Relaxed structures: I4/mmm Gd2BiO2(001) on P63/mmc Hf(0001)

3 cells of Gd2BiO2(001) on 5 of Hf(0001), with [1-10] along [1-100]; the film is strained by +0.4% and −3.4% in the plane and +1.0% along its normal. The learned potential PET-MAD placed the film on the substrate, for up to three pairs of terminations. DFT then relaxed up to 6 Å on each side of the interface, with the rest of the substrate held and the rest of the film rigid, and the same atoms of each slab alone.

The interface (6 Bi, 12 Gd, 25 Hf and 12 O atoms), relaxed in r2SCAN+rVV10:
55
Lattice="0 5.5126 0 -7.9568 -2.7563 0 0 0 38.4" pbc="T T F"
Hf -6.369 -1.838 7.581
Hf -4.778 0.919 7.581
Hf -1.595 0.919 7.581
Hf -3.186 3.675 7.581
Hf -0.004 3.675 7.581
Hf -4.775 -0.92 10.002
Hf -6.366 1.836 10.002
Hf -3.183 1.836 10.002
Hf -0.001 1.836 10.002
Hf -1.592 4.593 10.002
Hf -6.365 -1.837 12.564
Hf -4.774 0.919 12.564
Hf -1.591 0.919 12.564
Hf -3.183 3.675 12.564
Hf 0 3.675 12.564
Hf -4.812 -0.958 15.139
Hf -7.911 -0.895 15.089
Hf -6.42 1.868 15.09
Hf -3.18 1.864 15.05
Hf -1.57 4.566 15.132
Hf -4.741 0.999 17.448
Hf -1.646 0.991 17.468
Hf -6.425 -1.94 17.622
Hf -7.938 0.818 17.617
Hf -3.187 3.751 17.567
Bi -5.886 -0.238 19.933
Bi -3.179 2.081 19.898
Bi -0.519 5.224 19.96
Gd -3.189 -0.391 22.077
Gd -5.849 2.359 22.073
Gd -0.53 2.354 22.072
O -7.167 -1.768 23.231
O -7.168 0.988 23.229
O -4.514 0.982 23.228
O -1.866 0.979 23.23
O -4.515 3.738 23.206
O -1.863 3.734 23.208
Gd -5.839 -0.394 24.392
Gd -3.19 2.363 24.388
Gd -0.539 5.115 24.391
Bi -3.189 -0.394 26.572
Bi -5.841 2.362 26.572
Bi -0.537 2.362 26.572
Gd -5.84 -0.395 28.655
Gd -3.188 2.361 28.655
Gd -0.536 5.117 28.655
O -7.162 -1.772 29.883
O -7.165 0.984 29.883
O -4.51 0.984 29.883
O -1.861 0.984 29.883
O -4.513 3.74 29.883
O -1.858 3.741 29.883
Gd -3.186 -0.394 30.878
Gd -5.838 2.362 30.878
Gd -0.533 2.362 30.878

The strained slab of I4/mmm Gd2BiO2(001) alone (6 Bi, 12 Gd and 12 O atoms), relaxed in r2SCAN+rVV10:
30
Lattice="0 5.5126 0 -7.9568 -2.7563 0 0 0 25.6" pbc="T T F"
Bi -5.84 -0.381 7.086
Bi -3.188 2.369 7.086
Bi -0.534 5.107 7.086
Gd -3.187 -0.392 9.548
Gd -5.839 2.364 9.547
Gd -0.535 2.365 9.547
O -7.165 -1.77 10.726
O -7.165 0.987 10.728
O -4.513 0.987 10.727
O -1.861 0.987 10.728
O -4.513 3.743 10.728
O -1.861 3.743 10.727
Gd -5.84 -0.392 11.854
Gd -3.187 2.365 11.854
Gd -0.535 5.121 11.854
Bi -3.187 -0.39 14.105
Bi -5.84 2.366 14.105
Bi -0.535 2.366 14.105
Gd -5.839 -0.391 16.188
Gd -3.186 2.365 16.188
Gd -0.534 5.122 16.188
O -7.161 -1.768 17.416
O -7.163 0.988 17.415
O -4.508 0.988 17.416
O -1.859 0.988 17.415
O -4.511 3.744 17.415
O -1.856 3.745 17.416
Gd -3.184 -0.39 18.41
Gd -5.836 2.366 18.41
Gd -0.531 2.366 18.41

The interface (6 Bi, 12 Gd, 25 Hf and 12 O atoms), relaxed in r2SCAN+rVV10:
55
Lattice="0 5.5126 0 -7.9568 -2.7563 0 0 0 38.4" pbc="T T F"
Hf -6.369 -1.838 6.959
Hf -4.778 0.919 6.959
Hf -1.595 0.919 6.959
Hf -3.186 3.675 6.959
Hf -0.004 3.675 6.959
Hf -4.775 -0.92 9.38
Hf -6.366 1.836 9.38
Hf -3.183 1.836 9.38
Hf -0.001 1.836 9.38
Hf -1.592 4.593 9.38
Hf -6.365 -1.837 11.942
Hf -4.774 0.919 11.942
Hf -1.591 0.919 11.942
Hf -3.183 3.675 11.942
Hf 0 3.675 11.942
Hf -4.777 -0.909 14.491
Hf -6.363 1.831 14.48
Hf -3.191 1.849 14.495
Hf -0.008 1.823 14.478
Hf -1.603 4.594 14.488
Hf -6.382 -1.851 16.883
Hf -4.784 0.944 16.91
Hf -1.598 0.928 16.899
Hf -3.194 3.718 16.911
Hf -0.004 3.656 16.87
Gd -5.626 -0.53 20.075
Gd -2.985 2.23 20.076
Gd -0.33 4.98 20.072
O -6.956 -1.908 21.183
O -6.961 0.849 21.188
O -4.309 0.848 21.192
O -1.653 0.848 21.182
O -4.303 3.604 21.2
O -1.655 3.604 21.196
Gd -2.978 -0.529 22.374
Gd -5.635 2.227 22.372
Gd -0.327 2.226 22.368
Bi -5.632 -0.529 24.604
Bi -2.98 2.227 24.604
Bi -0.328 4.984 24.604
Gd -2.984 -0.529 26.831
Gd -5.636 2.227 26.831
Gd -0.332 2.227 26.831
O -6.96 -1.908 27.926
O -6.96 0.848 27.926
O -4.308 0.848 27.926
O -1.655 0.848 27.926
O -4.307 3.604 27.926
O -1.656 3.604 27.926
Gd -5.635 -0.532 29.064
Gd -2.982 2.224 29.064
Gd -0.33 4.98 29.064
Bi -2.983 -0.522 31.525
Bi -5.636 2.235 31.525
Bi -0.331 2.235 31.525

The strained slab of I4/mmm Gd2BiO2(001) alone (6 Bi, 12 Gd and 12 O atoms), relaxed in r2SCAN+rVV10:
30
Lattice="0 5.5126 0 -7.9568 -2.7563 0 0 0 25.6" pbc="T T F"
Gd -5.628 -0.521 7.074
Gd -2.976 2.236 7.074
Gd -0.324 4.992 7.074
O -6.954 -1.899 8.13
O -6.955 0.857 8.128
O -4.302 0.858 8.13
O -1.65 0.858 8.128
O -4.302 3.614 8.128
O -1.65 3.614 8.13
Gd -2.976 -0.521 9.387
Gd -5.629 2.236 9.387
Gd -0.324 2.236 9.387
Bi -5.629 -0.521 11.49
Bi -2.977 2.235 11.49
Bi -0.325 4.992 11.49
Gd -2.981 -0.521 13.718
Gd -5.633 2.235 13.718
Gd -0.329 2.235 13.718
O -6.957 -1.9 14.813
O -6.957 0.856 14.812
O -4.305 0.856 14.813
O -1.652 0.856 14.812
O -4.304 3.612 14.812
O -1.653 3.612 14.813
Gd -5.632 -0.524 15.95
Gd -2.979 2.232 15.95
Gd -0.327 4.988 15.95
Bi -2.98 -0.514 18.412
Bi -5.633 2.243 18.412
Bi -0.328 2.243 18.412
